Relaxed structures: F-43m AlSb(111)B on P6322 BaAl2O4(0001)

4 cells of AlSb(111)B on 3 of BaAl2O4(0001), with [10-1] along [1-100]; the film is strained by +3.0% and +3.0% in the plane and −1.6% along its normal. The learned potential PET-MAD placed the film on the substrate, for up to three pairs of terminations. DFT then relaxed up to 6 Å on each side of the interface, with the rest of the substrate held and the rest of the film rigid, and the same atoms of each slab alone.

The strained slab of F-43m AlSb(111)B alone (28 Al and 28 Sb atoms), relaxed in r2SCAN+rVV10:
56
Lattice="0 8.9779 0 -7.7751 -4.489 0 0 0 35.84" pbc="T T F"
Al -6.495 2.22 6.736
Sb -1.304 2.234 7.562
Sb -5.26 0.103 7.898
Sb -5.27 4.342 7.905
Sb -1.17 6.721 7.898
Al -3.9 6.713 8.385
Al -0.101 0.139 8.774
Al -3.72 2.227 8.774
Al -0.095 4.328 8.777
Sb -3.896 6.721 11.174
Sb -0.009 -0.003 11.419
Sb -3.888 2.236 11.419
Sb -0.009 4.475 11.423
Al -6.484 -2.251 12.184
Al -2.597 -0.007 12.184
Al -6.484 2.238 12.184
Al -2.597 4.482 12.184
Sb -6.486 -2.252 14.857
Sb -2.598 -0.008 14.857
Sb -6.486 2.237 14.857
Sb -2.598 4.481 14.857
Al -5.188 -0.007 15.688
Al -1.301 2.238 15.688
Al -5.188 4.482 15.688
Al -1.301 6.727 15.688
Sb -5.19 -0.008 18.361
Sb -1.302 2.237 18.361
Sb -5.19 4.481 18.361
Sb -1.302 6.726 18.361
Al -3.893 2.238 19.192
Al -0.005 4.482 19.192
Al -3.893 6.727 19.192
Al -0.005 8.971 19.192
Sb -3.894 2.237 21.864
Sb -0.007 4.481 21.864
Sb -3.894 6.726 21.864
Sb -0.007 8.97 21.864
Al -6.484 -2.251 22.696
Al -2.597 -0.007 22.696
Al -6.484 2.238 22.696
Al -2.597 4.482 22.696
Sb -6.472 -2.241 25.359
Sb -2.604 -0.008 25.359
Sb -6.487 2.247 25.365
Sb -2.607 4.504 25.359
Al -1.302 2.249 26.116
Al -5.19 0.008 26.255
Al -5.193 4.488 26.258
Al -1.298 6.737 26.257
Sb -1.295 2.246 28.826
Sb -5.059 -0.208 28.945
Al -7.675 0.166 28.912
Al -4.074 2.242 28.908
Al -7.679 4.328 28.911
Sb -5.06 4.697 28.948
Sb -1.533 6.736 28.949

The interface (58 Al, 15 Ba, 60 O and 28 Sb atoms), relaxed in r2SCAN+rVV10:
161
Lattice="0 8.9779 0 -7.7751 -4.489 0 0 0 57.6" pbc="T T F"
Al -5.19 -2.994 6.554
Al -2.599 1.495 6.554
Al -0.007 5.984 6.554
O -6.856 -2.897 6.764
O -4.275 -1.601 6.784
O -7.033 0.004 6.772
O -1.85 0.004 6.772
O -4.264 1.592 6.764
O -6.867 2.888 6.784
O -1.684 2.888 6.784
O -4.442 4.493 6.772
O -1.673 6.081 6.764
Al -2.597 -1.498 7.204
Al -5.188 2.991 7.204
Al -0.005 2.991 7.204
Ba -5.188 -0.001 8.938
Ba -0.004 -0.001 8.938
Ba -2.596 4.488 8.938
O -7.771 -1.499 8.954
O -5.179 2.99 8.954
O -2.587 7.479 8.954
Al -2.592 -1.496 10.693
Al -5.183 2.993 10.693
Al 0 2.993 10.693
O -6.095 -1.579 11.17
O -3.361 0 11.17
O -6.095 1.579 11.17
O -0.911 1.579 11.17
O -3.503 2.91 11.17
O -5.952 4.489 11.17
O -0.769 4.489 11.17
O -3.503 6.068 11.17
O -0.911 7.399 11.17
Al -5.183 -2.993 11.648
Al -2.592 1.496 11.648
Al 0 5.985 11.648
O -5.183 -2.993 13.387
Ba -5.183 0 13.387
Ba 0 0 13.387
O -2.592 1.496 13.387
Ba -2.592 4.489 13.387
O 0 5.985 13.387
Al -5.183 -2.993 15.126
Al -2.592 1.496 15.126
Al 0 5.985 15.126
O -6.864 -2.91 15.603
O -4.272 -1.579 15.603
O -7.006 0 15.603
O -1.823 0 15.603
O -4.272 1.579 15.603
O -6.864 2.91 15.603
O -1.68 2.91 15.603
O -4.415 4.489 15.603
O -1.68 6.068 15.603
Al -2.592 -1.496 16.081
Al -5.183 2.993 16.081
Al 0 2.993 16.081
O -2.592 -1.496 17.82
Ba -5.183 0 17.82
Ba 0 0 17.82
O -5.183 2.993 17.82
O 0 2.993 17.82
Ba -2.592 4.489 17.82
Al -2.592 -1.496 19.559
Al -5.183 2.993 19.559
Al 0 2.993 19.559
O -6.095 -1.579 20.037
O -3.361 0 20.037
O -6.095 1.579 20.037
O -0.911 1.579 20.037
O -3.503 2.91 20.037
O -5.952 4.489 20.037
O -0.769 4.489 20.037
O -3.503 6.068 20.037
O -0.911 7.399 20.037
Al -5.183 -2.993 20.514
Al -2.592 1.496 20.514
Al 0 5.985 20.514
Ba -0.057 0.01 22.2
Ba -2.606 4.509 22.192
O -4.997 5.772 22.233
Ba -5.239 0.086 22.278
O -7.718 1.496 22.262
O -2.639 1.592 22.271
Al -5.284 -2.947 23.924
O -7.019 -2.685 23.908
Al -2.685 1.621 24.026
Al -0.084 6.084 24.001
O -4.414 -1.473 24.337
O -1.81 6.191 24.309
O -1.955 0.095 24.473
O -4.368 1.739 24.512
O -6.993 3.031 24.523
O -1.765 2.996 24.623
O -7.158 0.147 24.653
O -4.653 4.655 24.821
Al -2.743 -1.412 24.901
Al -0.015 3.016 24.909
Al -5.338 3.061 25.111
O -7.316 -1.917 26.517
Ba -0.27 0.169 26.521
O -2.809 -1.569 26.63
Ba -2.555 4.837 26.558
Ba -5.286 -0.365 26.681
O -5.477 2.932 26.88
Al -5.471 3.044 28.571
Sb -0.438 3.322 29.765
Sb -4.412 5.335 29.879
Sb -0.176 7.725 29.944
Sb -4.292 1.096 30.069
Al -2.924 -1.317 30.5
Al -6.965 -3.34 30.864
Al -6.91 0.902 30.945
Al -2.873 3.307 30.946
Sb -2.97 -1.211 33.297
Sb -6.867 -3.426 33.518
Sb -6.864 1.041 33.576
Sb -2.972 3.296 33.576
Al -5.565 -1.193 34.319
Al -1.677 1.052 34.319
Al -5.565 3.296 34.319
Al -1.677 5.541 34.319
Sb -5.567 -1.194 36.991
Sb -1.679 1.051 36.991
Sb -5.567 3.295 36.991
Sb -1.679 5.54 36.991
Al -4.269 1.052 37.823
Al -0.382 3.296 37.823
Al -4.269 5.541 37.823
Al -0.382 7.785 37.823
Sb -4.271 1.051 40.495
Sb -0.383 3.295 40.495
Sb -4.271 5.54 40.495
Sb -0.383 7.784 40.495
Al -6.861 -3.437 41.326
Al -2.973 -1.193 41.326
Al -6.861 1.052 41.326
Al -2.973 3.296 41.326
Sb -6.862 -3.438 43.999
Sb -2.975 -1.194 43.999
Sb -6.862 1.051 43.999
Sb -2.975 3.295 43.999
Al -5.565 -1.193 44.83
Al -1.677 1.052 44.83
Al -5.565 3.296 44.83
Al -1.677 5.541 44.83
Sb -5.552 -1.183 47.494
Sb -1.685 1.05 47.493
Sb -5.568 3.306 47.499
Sb -1.688 5.563 47.493
Al -0.382 3.307 48.251
Al -4.271 1.066 48.389
Al -4.274 5.546 48.392
Al -0.378 7.795 48.391
Al -6.759 -3.591 51.045
Al -6.755 1.225 51.046
Al -3.155 3.3 51.042
Sb -0.376 3.305 50.961
Sb -4.139 0.851 51.079
Sb -4.141 5.755 51.083
Sb -0.614 7.794 51.083

The interface (58 Al, 15 Ba, 60 O and 28 Sb atoms), relaxed in r2SCAN+rVV10:
161
Lattice="0 8.9779 0 -7.7751 -4.489 0 0 0 60.48" pbc="T T F"
Al -5.19 -2.994 6.78
Al -2.599 1.495 6.78
Al -0.007 5.984 6.78
O -6.856 -2.897 6.991
O -4.275 -1.601 7.011
O -7.033 0.004 6.998
O -1.85 0.004 6.998
O -4.264 1.592 6.991
O -6.867 2.888 7.011
O -1.684 2.888 7.011
O -4.442 4.493 6.998
O -1.673 6.081 6.991
Al -2.597 -1.498 7.431
Al -5.188 2.991 7.431
Al -0.005 2.991 7.431
O -7.771 -1.499 9.181
Ba -5.188 -0.001 9.165
Ba -0.004 -0.001 9.165
O -5.179 2.99 9.181
Ba -2.596 4.488 9.165
O -2.587 7.479 9.181
Al -2.592 -1.496 10.919
Al -5.183 2.993 10.919
Al 0 2.993 10.919
O -6.095 -1.579 11.397
O -3.361 0 11.397
O -6.095 1.579 11.397
O -0.911 1.579 11.397
O -3.503 2.91 11.397
O -5.952 4.489 11.397
O -0.769 4.489 11.397
O -3.503 6.068 11.397
O -0.911 7.399 11.397
Al -5.183 -2.993 11.874
Al -2.592 1.496 11.874
Al 0 5.985 11.874
O -5.183 -2.993 13.613
Ba -5.183 0 13.613
Ba 0 0 13.613
O -2.592 1.496 13.613
Ba -2.592 4.489 13.613
O 0 5.985 13.613
Al -5.183 -2.993 15.353
Al -2.592 1.496 15.353
Al 0 5.985 15.353
O -6.864 -2.91 15.83
O -4.272 -1.579 15.83
O -7.006 0 15.83
O -1.823 0 15.83
O -4.272 1.579 15.83
O -6.864 2.91 15.83
O -1.68 2.91 15.83
O -4.415 4.489 15.83
O -1.68 6.068 15.83
Al -2.592 -1.496 16.307
Al -5.183 2.993 16.307
Al 0 2.993 16.307
O -2.592 -1.496 18.047
Ba -5.183 0 18.047
Ba 0 0 18.047
O -5.183 2.993 18.047
O 0 2.993 18.047
Ba -2.592 4.489 18.047
Al -2.592 -1.496 19.786
Al -5.183 2.993 19.786
Al 0 2.993 19.786
O -6.095 -1.579 20.263
O -3.361 0 20.263
O -6.095 1.579 20.263
O -0.911 1.579 20.263
O -3.503 2.91 20.263
O -5.952 4.489 20.263
O -0.769 4.489 20.263
O -3.503 6.068 20.263
O -0.911 7.399 20.263
Al -5.183 -2.993 20.741
Al -2.592 1.496 20.741
Al 0 5.985 20.741
Ba -2.53 4.435 22.441
O -5.416 -2.92 22.479
Ba -5.171 -0.021 22.454
O -7.672 1.365 22.473
O -2.614 1.594 22.49
Ba -7.732 4.46 22.459
Al -7.707 1.4 24.216
Al -2.534 1.473 24.235
Al -5.163 5.956 24.202
O -4.384 4.393 24.414
O -4.121 -1.655 24.549
O -1.712 -0.051 24.5
O -6.838 2.849 24.647
O -1.636 5.96 24.569
O -4.192 1.544 24.829
O -1.574 2.813 24.834
O -6.95 -0.049 24.852
O -6.679 -2.869 25.093
Al -2.434 7.437 25.077
Al -5.167 2.992 25.189
Al -7.726 -1.502 25.454
Ba -2.783 4.55 26.633
Ba -4.854 -0.294 26.713
O -2.424 7.489 26.798
O -5.229 3.424 26.857
Ba -7.665 4.266 26.891
O -0.095 3.111 27.256
Sb -0.172 3.689 29.224
Sb -3.696 1.554 29.352
Sb -4.04 5.971 29.435
Al -2.826 3.797 30.446
Al -5.895 0.665 30.549
Al -3.52 -0.754 30.705
Al -6.082 -2.065 30.761
Sb -6.569 1.522 33.038
Sb -2.644 3.767 33.107
Sb -6.597 -2.97 33.197
Sb -2.699 -0.749 33.216
Al -5.256 3.757 33.93
Al -5.305 -0.71 33.995
Al -1.41 1.517 33.966
Al -1.367 5.997 33.955
Sb -5.257 -0.71 36.639
Sb -1.37 1.534 36.639
Sb -5.257 3.779 36.639
Sb -1.37 6.023 36.639
Al -3.96 1.535 37.47
Al -0.072 3.78 37.47
Al -3.96 6.024 37.47
Al -0.072 8.269 37.47
Sb -3.962 1.534 40.143
Sb -0.074 3.779 40.143
Sb -3.962 6.023 40.143
Sb -0.074 8.268 40.143
Al -6.552 -2.954 40.974
Al -2.664 -0.709 40.974
Al -6.552 1.535 40.974
Al -2.664 3.78 40.974
Sb -6.553 -2.954 43.647
Sb -2.666 -0.71 43.647
Sb -6.553 1.535 43.647
Sb -2.666 3.779 43.647
Al -5.256 -0.709 44.478
Al -1.368 1.535 44.478
Al -5.256 3.78 44.478
Al -1.368 6.024 44.478
Sb -5.257 -0.71 47.15
Sb -1.37 1.534 47.15
Sb -5.257 3.779 47.15
Sb -1.37 6.023 47.15
Al -0.068 3.773 47.736
Al -3.964 6.015 47.963
Al -0.065 8.268 47.962
Al -3.976 1.561 48.16
Sb -0.001 3.67 50.332
Sb -3.846 5.988 50.686
Sb -0.093 8.149 50.682
Al -6.496 -3.047 50.761
Al -2.737 -0.57 51.017
Sb -4.066 1.73 51.011
Al -6.898 1.264 51.754
Al -2.238 3.97 51.761
Sb -0.869 5.199 53.716

The strained slab of F-43m AlSb(111)B alone (28 Al and 28 Sb atoms), relaxed in r2SCAN+rVV10:
56
Lattice="0 8.9779 0 -7.7751 -4.489 0 0 0 38.4" pbc="T T F"
Sb -3.942 1.543 7.047
Sb -0.167 3.718 7.047
Sb -3.948 5.897 7.048
Al -6.203 -2.373 8.217
Al -3.419 -0.77 8.216
Al -6.206 0.84 8.216
Al -2.682 3.723 8.181
Sb -6.587 -3.044 10.777
Sb -2.648 -0.769 10.776
Sb -6.586 1.505 10.778
Sb -2.682 3.72 10.833
Al -5.273 -0.769 11.599
Al -1.395 1.492 11.616
Al -5.255 3.721 11.617
Al -1.394 5.95 11.616
Sb -5.267 -0.772 14.292
Sb -1.38 1.473 14.292
Sb -5.267 3.717 14.292
Sb -1.38 5.961 14.292
Al -3.97 1.473 15.124
Al -0.082 3.718 15.124
Al -3.97 5.962 15.124
Al -0.082 8.207 15.124
Sb -3.971 1.473 17.796
Sb -0.084 3.717 17.796
Sb -3.971 5.962 17.796
Sb -0.084 8.206 17.796
Al -6.561 -3.015 18.628
Al -2.674 -0.771 18.628
Al -6.561 1.474 18.628
Al -2.674 3.718 18.628
Sb -6.563 -3.016 21.3
Sb -2.676 -0.772 21.3
Sb -6.563 1.473 21.3
Sb -2.676 3.717 21.3
Al -5.266 -0.771 22.131
Al -1.378 1.474 22.131
Al -5.266 3.718 22.131
Al -1.378 5.962 22.131
Sb -5.267 -0.772 24.804
Sb -1.38 1.473 24.804
Sb -5.267 3.717 24.804
Sb -1.38 5.961 24.804
Al -0.078 3.711 25.39
Al -3.974 5.953 25.616
Al -0.074 8.206 25.615
Al -3.986 1.499 25.813
Sb -0.011 3.608 27.985
Sb -3.856 5.926 28.34
Sb -0.103 8.087 28.336
Al -6.505 -3.109 28.414
Al -2.747 -0.632 28.67
Sb -4.075 1.669 28.664
Al -6.908 1.202 29.407
Al -2.248 3.908 29.415
Sb -0.879 5.137 31.369
